Relaxed surfaces of LiNbO2 (P63/mmc)

Miller indices refer to the conventional cell with roughly a = 2.9 Å, c = 10.4 Å. A slab's termination, or an adsorbate's site, needn't be the most stable one. Unless it was free, the lattice is the bulk crystal's, which may come from another functional.

A (0001) slab (8 Li, 8 Nb and 16 O atoms), relaxed in r2SCAN:
32
Lattice="2.9032 0 0 0 5.0285 0 0 0 35.6509" pbc="T T F"
Li 0 4.997 7.782
O 1.452 0.796 8.642
O 0 3.387 8.717
Nb 0 1.689 9.971
Nb 1.452 4.182 10.025
O 1.452 0.853 11.309
O 0 3.341 11.335
Li 0 0.009 12.61
Li 1.452 2.505 12.604
O 0 1.675 13.894
O 1.452 4.192 13.892
Nb 1.452 0.838 15.217
Nb 0 3.353 15.215
O 0 1.677 16.54
O 1.452 4.19 16.54
Li 0 0 17.826
Li 1.452 2.515 17.825
O 1.452 0.837 19.111
O 0 3.352 19.111
Nb 0 1.676 20.434
Nb 1.452 4.19 20.435
O 1.452 0.839 21.757
O 0 3.35 21.758
Li 0 0.01 23.047
Li 1.452 2.505 23.041
O 0 1.662 24.342
O 1.452 4.202 24.316
Nb 0 3.361 25.626
Nb 1.452 0.825 25.68
O 1.452 4.155 26.934
O 0 1.719 27.009
Li 1.452 2.546 27.869

A (10-10) slab (10 Li, 10 Nb and 20 O atoms), relaxed in r2SCAN:
40
Lattice="2.9032 0 0 0 10.4355 0 0 0 28.1894" pbc="T T F"
Nb 1.452 7.827 7.524
O 0 6.494 8.274
O 0 9.159 8.274
Li 1.452 0.044 9.196
Li 1.452 5.174 9.196
O 0 1.291 9.941
O 0 3.927 9.941
Nb 0 7.827 9.947
Nb 1.452 2.609 10.666
O 1.452 6.517 10.785
O 1.452 9.136 10.785
Li 0 0.04 11.562
Li 0 5.178 11.562
O 1.452 1.309 12.366
O 1.452 3.909 12.366
Nb 1.452 7.827 12.468
Nb 0 2.609 13.208
O 0 6.502 13.299
O 0 9.151 13.299
Li 1.452 0 14.095
Li 1.452 5.218 14.095
O 0 1.284 14.89
O 0 3.934 14.89
Nb 0 7.827 14.982
Nb 1.452 2.609 15.721
O 1.452 6.526 15.824
O 1.452 9.127 15.824
Li 0 5.257 16.628
Li 0 10.396 16.628
O 1.452 1.3 17.404
O 1.452 3.918 17.404
Nb 1.452 7.827 17.523
Nb 0 2.609 18.242
O 0 6.509 18.248
O 0 9.144 18.248
Li 1.452 5.262 18.994
Li 1.452 10.391 18.994
O 0 1.276 19.915
O 0 3.942 19.915
Nb 1.452 2.609 20.665

A (10-11) slab (20 Li, 20 Nb and 40 O atoms), relaxed in r2SCAN:
80
Lattice="5.8064 0 0 1.4516 10.7341 0 0 0 27.0016" pbc="T T F"
Nb 2.917 7.901 7.658
Nb 5.793 7.902 7.657
Li 5.807 0.142 7.777
O 1.451 6.458 8.108
O 4.355 6.457 8.117
O 1.401 1.076 8.611
O 4.405 1.076 8.611
Li 2.896 4.954 8.745
Li 5.815 4.961 8.739
O 4.355 9.012 8.661
O 1.452 9.086 8.667
O 1.459 3.619 9.196
O 4.348 3.619 9.195
Nb 2.903 2.144 9.563
Nb 5.806 2.182 9.615
Li 2.963 10.212 9.772
Li 5.746 10.212 9.772
Nb 1.452 7.408 10.036
Nb 4.355 7.384 10.059
O 2.902 5.939 10.568
O 5.808 5.939 10.567
O 2.903 0.484 10.921
O 5.806 0.495 10.948
Li 1.462 4.442 11.049
Li 4.345 4.435 11.049
O 2.908 8.489 11.152
O 5.802 8.489 11.152
O 2.903 3.018 11.536
O 5.806 3.032 11.568
Nb 1.454 1.559 12.056
Nb 4.352 1.559 12.055
Li 1.454 9.573 12.259
Li 4.353 9.562 12.279
Nb 2.903 6.822 12.503
Nb 5.807 6.822 12.502
O 1.451 5.34 12.997
O 4.356 5.341 12.998
O 2.904 10.606 13.385
O 5.805 10.608 13.384
Li 2.903 3.895 13.507
Li 5.807 3.894 13.495
O 1.45 7.918 13.617
O 4.356 7.915 13.617
O 1.453 2.449 14.005
O 4.354 2.448 14.003
Nb 2.902 0.968 14.5
Nb 5.807 0.967 14.498
Li 2.901 8.95 14.743
Li 5.808 8.961 14.722
Nb 1.449 6.231 14.945
Nb 4.357 6.231 14.946
O 2.903 4.758 15.433
O 5.806 4.772 15.466
O 1.447 10.034 15.85
O 4.36 10.034 15.85
Li 1.441 3.347 15.953
Li 4.365 3.354 15.952
O 2.903 7.294 16.053
O 5.806 7.306 16.08
O 2.901 1.85 16.435
O 5.808 1.85 16.433
Nb 4.355 0.405 16.943
Nb 1.452 0.381 16.966
Li 1.391 8.311 17.23
Li 4.415 8.311 17.229
Nb 2.903 5.607 17.387
Nb 5.806 5.646 17.439
O 1.445 4.171 17.806
O 4.362 4.17 17.806
Li 2.895 2.829 18.263
Li 5.813 2.835 18.257
O 2.903 9.438 18.334
O 5.807 9.512 18.34
O 1.502 6.713 18.391
O 4.304 6.713 18.391
O 1.452 1.331 18.893
O 4.354 1.333 18.884
Li 2.903 7.648 19.225
Nb 1.438 10.623 19.344
Nb 4.369 10.622 19.344

A (10-11) slab (10 Li, 10 Nb and 20 O atoms), relaxed in r2SCAN with the first 13 atoms held:
40
Lattice="2.9032 0 0 1.4516 10.7341 0 0 0 26.7979" pbc="T T F"
O 2.903 3.038 11.57
Nb 1.452 1.555 12.075
Li 1.452 9.556 12.279
Nb 2.903 6.824 12.482
O 1.452 5.341 12.987
O 2.903 10.61 13.394
Li 2.903 3.895 13.501
O 1.452 7.914 13.607
O 1.452 2.449 14.014
Nb 2.903 0.966 14.519
Li 2.903 8.967 14.723
Nb 1.452 6.235 14.927
O 2.903 4.752 15.431
Nb 2.903 7.916 7.631
Li 2.903 0.081 7.782
O 1.452 6.458 8.097
O 1.452 1.049 8.582
Li 2.903 5.011 8.727
O 1.452 9.096 8.672
O 1.452 3.611 9.204
Nb 2.903 2.178 9.617
Li 2.903 10.15 9.894
Nb 1.452 7.407 10.03
O 2.903 5.936 10.549
O 2.903 0.497 10.937
Li 1.452 4.48 11.061
O 2.903 8.514 11.148
O 1.452 10.048 15.845
Li 1.452 3.368 15.955
O 2.903 7.288 16.048
O 2.903 1.842 16.443
Nb 1.452 0.39 16.96
Nb 2.903 5.612 17.422
Li 1.452 8.262 17.378
O 1.452 4.147 17.79
Li 2.903 2.832 18.274
O 1.452 6.63 18.334
O 2.903 9.487 18.307
O 1.452 1.306 18.901
Nb 1.452 10.59 19.333

A (20-21) slab (18 Li, 18 Nb and 36 O atoms), relaxed in r2SCAN with the first 29 atoms held:
72
Lattice="2.9032 0 0 1.4516 21.0218 0 0 0 27.4691" pbc="T T F"
O 1.452 0.575 11.6
O 1.452 16.316 11.808
O 1.452 3.202 11.917
Li 2.903 9.759 11.862
O 1.452 18.944 12.125
Nb 1.452 7.069 12.382
Li 2.903 14.939 12.486
Nb 2.903 1.788 12.59
O 1.452 10.935 12.848
O 2.903 5.655 13.056
Li 2.903 20.12 13.11
O 1.452 13.563 13.165
O 2.903 8.282 13.373
Nb 1.452 17.429 13.631
Li 1.452 4.278 13.735
Nb 2.903 12.149 13.839
O 2.903 0.274 14.096
O 2.903 16.015 14.304
O 2.903 2.902 14.413
Li 1.452 9.458 14.359
O 2.903 18.643 14.621
Nb 2.903 6.768 14.879
Li 1.452 14.639 14.983
Nb 1.452 1.488 15.087
O 2.903 10.634 15.344
O 1.452 5.354 15.552
Li 1.452 19.819 15.607
O 2.903 13.262 15.661
O 1.452 7.982 15.869
Nb 1.452 7.655 7.481
O 2.903 6.239 8.065
O 2.903 8.888 8.382
Li 2.903 20.829 8.498
Nb 1.452 17.948 8.691
Li 1.452 4.831 8.866
O 2.903 0.87 9.188
O 2.903 16.554 9.319
O 2.903 3.487 9.501
Li 1.452 10.104 9.516
O 2.903 19.238 9.595
Nb 2.903 7.367 9.887
Nb 1.452 2.108 10.081
Li 1.452 15.154 10.118
O 2.903 11.23 10.433
O 1.452 5.964 10.559
O 2.903 13.835 10.749
Li 1.452 20.418 10.681
O 1.452 8.568 10.87
Nb 2.903 17.716 11.129
Li 2.903 4.572 11.247
Nb 1.452 12.448 11.319
Nb 2.903 17.127 16.149
Li 2.903 4.049 16.239
Nb 1.452 11.852 16.329
O 2.903 21.006 16.584
O 1.452 15.739 16.721
O 1.452 2.57 16.903
O 1.452 18.346 17.034
Li 2.903 9.067 17.051
Li 2.903 14.423 17.341
Nb 1.452 6.451 17.426
Nb 2.903 1.181 17.578
O 1.452 10.397 17.862
O 2.903 5.029 17.966
Li 2.903 19.468 17.953
O 1.452 13.006 18.148
O 2.903 7.565 18.216
Li 1.452 3.777 18.595
Nb 2.903 11.611 18.747
O 1.452 20.672 19.073
O 2.903 2.283 19.402
Nb 1.452 0.878 19.98

A (10-12) slab (10 Li, 10 Nb and 20 O atoms), relaxed in r2SCAN:
40
Lattice="2.9032 0 0 0 11.5838 0 0 0 25.7441" pbc="T T F"
O 1.452 0.695 7.634
Nb 0 7.62 7.912
O 1.452 6.114 8.105
Li 0 4.498 8.404
Li 1.452 10.626 8.525
O 1.452 3.093 8.607
Nb 0 1.583 8.704
O 1.452 8.621 9.105
O 0 11.243 9.724
Nb 1.452 6.678 10.164
O 0 5.146 10.385
Li 1.452 3.536 10.57
Li 0 9.399 10.621
O 0 2.05 10.822
Nb 1.452 0.513 11.03
O 0 7.529 11.477
O 1.452 10.164 11.97
Nb 0 5.61 12.451
O 1.452 4.056 12.629
Li 0 2.518 12.872
Li 1.452 8.309 12.872
O 1.452 0.979 13.115
Nb 0 11.009 13.293
O 1.452 6.455 13.774
O 0 9.09 14.267
Nb 1.452 4.522 14.714
O 0 2.986 14.922
Li 0 7.22 15.123
Li 1.452 1.499 15.174
O 0 11.473 15.359
Nb 1.452 9.941 15.58
O 0 5.376 16.02
O 1.452 7.998 16.639
Nb 0 3.452 17.04
O 1.452 1.942 17.137
Li 1.452 5.993 17.219
Li 0 0.537 17.34
O 1.452 10.505 17.639
Nb 0 8.999 17.832
O 1.452 4.34 18.111

A (20-23) slab (18 Li, 18 Nb and 36 O atoms), relaxed in r2SCAN with the first 31 atoms held:
72
Lattice="2.9032 0 0 1.4516 22.1921 0 0 0 25.6177" pbc="T T F"
O 1.452 1.704 10.796
Nb 1.452 16.89 10.937
O 1.452 7.181 10.993
Li 2.903 19.628 11.035
Nb 2.903 0.175 11.134
O 2.903 9.884 11.078
O 2.903 15.36 11.275
Li 1.452 13.867 11.627
O 2.903 12.373 11.978
Nb 1.452 5.367 12.119
Li 2.903 8.105 12.218
O 2.903 17.85 12.175
Nb 1.452 10.843 12.316
O 1.452 20.552 12.26
O 2.903 3.837 12.458
Li 1.452 2.343 12.809
O 2.903 0.85 13.16
Nb 2.903 16.035 13.301
O 2.903 6.326 13.357
O 1.452 9.029 13.443
Li 1.452 18.774 13.4
Nb 2.903 21.512 13.498
O 1.452 14.506 13.64
Li 2.903 13.012 13.991
O 1.452 11.518 14.342
Nb 2.903 4.512 14.484
O 1.452 16.995 14.539
Li 1.452 7.251 14.582
O 2.903 19.698 14.625
Nb 2.903 9.989 14.681
O 1.452 2.983 14.822
Nb 1.452 6.981 7.422
O 2.903 0.06 7.742
O 2.903 5.492 7.722
Li 2.903 9.836 7.886
Li 1.452 3.913 8.168
O 2.903 2.528 8.489
O 2.903 8.036 8.587
Nb 2.903 17.619 8.595
Nb 1.452 1.04 8.724
O 1.452 10.709 8.795
Li 1.452 20.682 8.785
O 1.452 16.131 8.92
Li 2.903 14.634 9.38
Nb 2.903 6.206 9.749
O 1.452 13.182 9.691
O 1.452 18.724 9.684
Li 1.452 8.936 9.917
Nb 2.903 11.716 9.944
O 2.903 21.401 9.912
O 1.452 4.701 10.105
Li 2.903 3.139 10.42
Li 2.903 1.546 15.19
O 2.903 22.164 15.513
O 1.452 5.476 15.709
Nb 1.452 15.151 15.707
O 2.903 8.155 15.896
O 2.903 13.654 15.908
Li 2.903 17.787 15.942
Nb 1.452 20.658 15.855
Li 1.452 12.299 16.249
O 2.903 10.723 16.688
O 2.903 16.059 16.727
Li 2.903 6.191 16.846
Nb 1.452 3.64 16.892
Nb 1.452 9.242 17.008
O 1.452 18.891 17.027
O 2.903 2.147 17.123
Li 1.452 0.77 17.439
O 2.903 4.616 17.877
O 1.452 21.36 17.891
Nb 2.903 19.875 18.16

A (10-13) slab (24 Li, 24 Nb and 48 O atoms), relaxed in r2SCAN:
96
Lattice="5.8064 0 0 1.4516 12.876 0 0 0 27.0062" pbc="T T F"
O 1.407 5.738 7.407
O 4.399 5.738 7.407
Li 5.807 4.457 7.454
Nb 2.903 7.199 7.524
Nb 5.806 7.268 7.525
O 1.452 11.872 8.015
O 4.355 11.872 8.017
Li 1.458 10.08 8.597
Li 4.348 10.079 8.597
O 1.463 7.962 8.89
O 4.343 7.962 8.89
Nb 2.903 12.545 9.235
Nb 5.807 12.544 9.235
O 2.903 1.176 9.418
O 5.806 1.184 9.405
O 5.806 4.278 9.443
O 2.903 4.292 9.524
Nb 1.46 5.84 9.546
Nb 4.347 5.84 9.546
Li 1.489 2.567 9.558
Li 4.318 2.566 9.558
O 2.903 10.465 9.879
O 5.807 10.463 9.878
Li 2.903 8.465 10.452
Li 5.807 8.462 10.461
O 2.903 6.442 10.996
O 5.806 6.436 10.985
Nb 1.451 11.06 11.322
Nb 4.355 11.06 11.322
Li 5.806 1.235 11.438
O 2.903 12.61 11.398
O 5.807 12.61 11.397
Li 2.904 1.225 11.452
O 1.452 2.836 11.532
O 4.355 2.836 11.533
Nb 2.903 4.394 11.62
Nb 5.806 4.386 11.605
O 1.451 8.988 11.893
O 4.355 8.988 11.893
Li 1.451 6.989 12.49
Li 4.356 6.988 12.484
O 1.447 4.98 13.063
O 4.36 4.981 13.063
Nb 2.903 9.578 13.35
Nb 5.807 9.578 13.35
O 5.806 1.354 13.549
O 1.452 11.142 13.457
O 4.355 11.141 13.456
Li 2.9 12.686 13.503
Li 5.809 12.686 13.503
O 2.903 1.355 13.55
Nb 1.451 2.918 13.656
Nb 4.355 2.919 13.657
O 2.898 7.516 13.943
O 5.811 7.516 13.943
Li 2.902 5.508 14.522
Li 5.807 5.508 14.516
O 2.903 3.509 15.113
O 5.807 3.509 15.113
Nb 1.452 8.11 15.401
Nb 4.355 8.103 15.386
O 2.904 9.66 15.474
O 5.806 9.66 15.474
Li 1.452 11.261 15.568
Li 4.355 11.271 15.554
O 2.903 12.762 15.609
O 5.807 12.762 15.609
Nb 2.903 1.437 15.684
Nb 5.807 1.437 15.684
O 1.452 6.06 16.021
O 4.355 6.054 16.01
Li 1.451 4.034 16.545
Li 4.355 4.031 16.554
O 1.451 2.033 17.129
O 4.355 2.031 17.127
Li 2.94 9.93 17.448
Li 5.769 9.93 17.448
Nb 2.911 6.656 17.46
Nb 5.798 6.656 17.46
O 4.355 8.204 17.482
O 1.452 8.218 17.563
O 1.452 11.313 17.601
O 4.355 11.321 17.588
Nb 2.903 12.829 17.771
Nb 5.807 12.828 17.771
O 2.915 4.535 18.116
O 5.795 4.535 18.116
Li 2.91 2.417 18.409
Li 5.8 2.417 18.409
O 2.903 0.625 18.99
O 5.806 0.624 18.991
Nb 1.452 5.229 19.481
Nb 4.355 5.297 19.482
O 2.859 6.758 19.599
O 5.851 6.758 19.599
Li 1.452 8.039 19.552

A (10-13) slab (12 Li, 12 Nb and 24 O atoms), relaxed in r2SCAN with the first 17 atoms held:
48
Lattice="2.9032 0 0 1.4516 12.876 0 0 0 28.2171" pbc="T T F"
Li 2.903 8.457 12.071
O 2.903 6.434 12.676
Nb 1.452 11.063 12.92
O 2.903 12.626 13.016
Li 2.903 1.283 13.09
O 1.452 2.816 13.163
Nb 2.903 4.379 13.26
O 1.452 9.008 13.503
Li 1.452 6.985 14.109
O 1.452 4.961 14.714
Nb 2.903 9.59 14.958
O 1.452 11.153 15.054
Li 2.903 12.686 15.127
O 2.903 1.343 15.201
Nb 1.452 2.906 15.297
O 2.903 7.535 15.541
Li 2.903 5.512 16.146
O 1.452 0.518 7.565
Li 2.903 11.632 8.074
Nb 2.903 1.165 8.803
O 1.452 2.662 9
Li 2.903 4.093 9.065
O 1.452 5.753 9.061
Nb 2.903 7.272 9.191
O 1.452 11.91 9.415
Li 1.452 9.932 10.23
O 1.452 7.941 10.618
Nb 2.903 12.533 10.871
O 2.903 1.202 10.958
Li 1.452 2.725 11.008
O 2.903 4.305 11.134
Nb 1.452 5.856 11.212
O 2.903 10.454 11.457
O 2.903 3.503 16.77
Nb 1.452 8.124 17.004
O 2.903 9.664 17.067
Li 1.452 11.292 17.235
Nb 2.903 1.415 17.328
O 2.903 12.758 17.256
O 1.452 6.024 17.695
Li 1.452 3.846 18.064
O 1.452 1.986 18.696
Nb 2.903 6.781 19.047
O 1.452 8.29 19.133
Li 2.903 9.959 19.163
O 1.452 11.347 19.211
Nb 2.903 12.863 19.492
O 2.903 0.495 20.669

A (31-43) slab (32 Li, 32 Nb and 64 O atoms), relaxed in r2SCAN with the first 49 atoms held:
128
Lattice="10.4677 0 0 -2.013 10.6431 0 0 0 25.8336" pbc="T T F"
O 2.818 0.209 10.89
Nb 7.247 1.553 10.923
Li 6.844 9.547 10.866
O -0.403 5.508 11.004
Li 1.208 4.156 11.207
O 2.818 2.805 11.411
Nb 5.636 6.76 11.492
O -0.403 8.103 11.525
Li 4.026 9.409 11.549
O 0 0.072 11.574
Nb 4.429 1.416 11.606
O 7.247 5.371 11.688
Li 8.857 4.019 11.891
O 0 2.668 12.094
Nb 2.818 6.623 12.176
O 7.247 7.966 12.208
Li 1.208 9.272 12.233
Nb 1.61 1.279 12.29
O 5.636 10.578 12.258
O 4.429 5.234 12.372
Li 6.039 3.882 12.575
O 7.649 2.531 12.778
Nb 0 6.486 12.86
O 4.429 7.829 12.892
Li -1.61 9.135 12.917
O 2.818 10.441 12.942
Nb 9.26 1.142 12.974
O 1.61 5.097 13.056
Li 3.221 3.745 13.259
O 4.831 2.394 13.462
Nb 7.649 6.349 13.544
O 1.61 7.692 13.576
Li 6.039 8.998 13.601
O 0 10.304 13.625
Nb 6.442 1.005 13.658
O 9.26 4.96 13.739
Li 0.403 3.608 13.942
O 2.013 2.256 14.146
Nb 4.831 6.212 14.227
Nb 3.623 0.867 14.341
O -1.208 7.555 14.26
Li 3.221 8.861 14.284
O 7.649 10.167 14.309
O 6.442 4.823 14.423
Li 8.052 3.471 14.626
O 9.663 2.119 14.829
Nb 2.013 6.075 14.911
O 6.442 7.418 14.943
Li 0.403 8.724 14.968
Nb 1.681 7.429 7.541
O 6.488 0.857 7.616
O 3.075 6.057 7.64
Li 4.595 4.721 7.958
O 6.348 3.483 8.061
Nb -1.188 7.382 8.134
O 3.055 8.688 8.105
Nb 7.716 2.121 8.213
O 3.612 0.825 8.289
O 0.392 6.001 8.333
Li 7.864 10.211 8.455
Li 2.023 4.616 8.61
Li 4.394 9.932 8.68
O 3.597 3.333 8.786
Nb 6.517 7.275 8.817
O 0.389 8.551 8.772
Nb 5.08 1.949 8.861
O 0.826 0.636 8.967
O 8.085 5.877 8.951
Li -0.675 4.544 9.268
Li 1.851 9.837 9.261
O 0.841 3.224 9.444
Nb 3.695 7.141 9.389
O 8.493 0.552 9.471
Nb 2.364 1.828 9.541
O 8.08 8.57 9.472
O 5.252 5.754 9.624
Li 6.835 4.448 9.772
O 8.449 3.081 9.975
O 5.254 8.39 10.097
O 5.618 0.374 10.204
Nb 10.095 1.726 10.201
Nb 0.816 7.011 10.151
Li -0.746 9.726 10.156
O 2.433 5.641 10.354
Li 4.002 4.258 10.557
O 5.62 2.916 10.718
Nb 8.46 6.904 10.805
O 2.436 8.207 10.83
Nb 0.797 0.73 15.023
O 4.812 10.045 15.002
O 3.652 4.721 15.128
Li 5.246 3.358 15.286
O 6.83 1.983 15.484
O 3.654 7.264 15.635
Li 8.038 8.568 15.59
Nb 8.451 0.601 15.693
Nb -0.822 5.906 15.662
O 1.994 9.885 15.735
O 0.821 4.551 15.839
Li 2.424 3.172 16.071
O 4.011 1.875 16.208
Nb 6.893 5.783 16.274
O 0.785 7.095 16.337
O -0.833 9.701 16.349
Nb 5.568 0.487 16.44
O 8.406 4.403 16.412
Li 5.241 8.463 16.371
Li -0.537 3.072 16.579
O 1.172 1.753 16.891
O 8.387 7.032 16.937
Nb 2.726 0.355 17.019
Nb 4.167 5.687 16.983
O 5.66 4.307 17.072
O 6.86 9.653 17.076
Li 7.237 3.005 17.234
Li 2.798 8.363 17.192
Li -0.553 8.082 17.371
O 8.875 1.601 17.518
Nb 1.532 5.518 17.603
O 5.685 6.852 17.558
Nb 0.009 0.225 17.712
O 4.196 9.58 17.73
O 2.922 4.152 17.759
Li 4.644 2.907 17.874
Li 7.113 7.932 18.062
O 6.189 1.563 18.198
O 2.79 6.772 18.215
Nb 7.574 0.192 18.302

A (21-30) slab (22 Li, 22 Nb and 44 O atoms), relaxed in r2SCAN:
88
Lattice="7.6812 0 0 0 10.4355 0 0 0 25.5501" pbc="T T F"
Nb 1.87 7.827 7.575
O 3.259 6.464 7.766
O 3.259 9.189 7.766
Li 4.799 0.061 8.206
Li 4.799 5.156 8.206
O 6.491 1.239 8.393
O 6.491 3.978 8.393
Nb 6.768 7.827 8.442
Nb 0.156 2.609 8.703
O 0.677 6.519 8.721
O 0.677 9.134 8.721
Li 2.312 5.25 9.061
Li 2.312 10.403 9.061
O 3.824 1.279 9.309
O 3.824 3.939 9.309
Nb 4.009 7.827 9.252
Nb 5.312 2.609 9.58
O 5.594 6.496 9.606
O 5.594 9.157 9.606
Li 7.143 0.002 9.844
Li 7.143 5.216 9.844
O 1.005 1.304 10.186
O 1.005 3.914 10.186
Nb 1.204 7.827 10.293
Nb 2.641 2.609 10.433
O 2.848 6.512 10.592
O 2.848 9.142 10.592
Li 4.381 0.025 10.891
Li 4.381 5.192 10.891
O 5.946 1.308 11.172
O 5.946 3.909 11.172
Nb 6.123 7.827 11.219
Nb 7.61 2.609 11.485
O 0.086 6.51 11.544
O 0.086 9.143 11.544
Li 1.655 0.004 11.835
Li 1.655 5.214 11.835
O 3.199 1.302 12.094
O 3.199 3.915 12.094
Nb 3.38 7.827 12.173
Nb 4.845 2.609 12.419
O 5.016 6.508 12.482
O 5.016 9.145 12.482
Li 6.584 0 12.775
Li 6.584 5.218 12.775
O 0.471 1.291 13.068
O 0.471 3.927 13.068
Nb 0.641 7.827 13.131
Nb 2.107 2.609 13.377
O 2.288 6.52 13.456
O 2.288 9.133 13.456
Li 3.831 5.222 13.715
Li 3.831 10.431 13.715
O 5.401 1.292 14.006
O 5.401 3.925 14.006
Nb 5.558 7.827 14.065
Nb 7.045 2.609 14.331
O 7.221 6.526 14.378
O 7.221 9.127 14.378
Li 1.106 5.243 14.659
Li 1.106 10.41 14.659
O 2.638 1.294 14.958
O 2.638 3.924 14.958
Nb 2.845 7.827 15.117
Nb 4.282 2.609 15.257
O 4.482 6.521 15.365
O 4.482 9.132 15.365
Li 6.024 5.22 15.706
Li 6.024 10.434 15.706
O 7.574 1.278 15.945
O 7.574 3.939 15.945
Nb 0.175 7.827 15.97
O 1.663 6.497 16.241
O 1.663 9.156 16.241
Nb 1.478 2.609 16.298
Li 3.175 0.032 16.489
Li 3.175 5.185 16.489
O 4.809 1.302 16.829
O 4.809 3.916 16.829
Nb 5.33 7.827 16.847
Nb 6.4 2.609 17.108
O 6.677 6.457 17.157
O 6.677 9.196 17.157
Li 0.688 5.279 17.344
Li 0.688 10.374 17.344
O 2.227 1.246 17.784
O 2.227 3.971 17.784
Nb 3.616 2.609 17.976
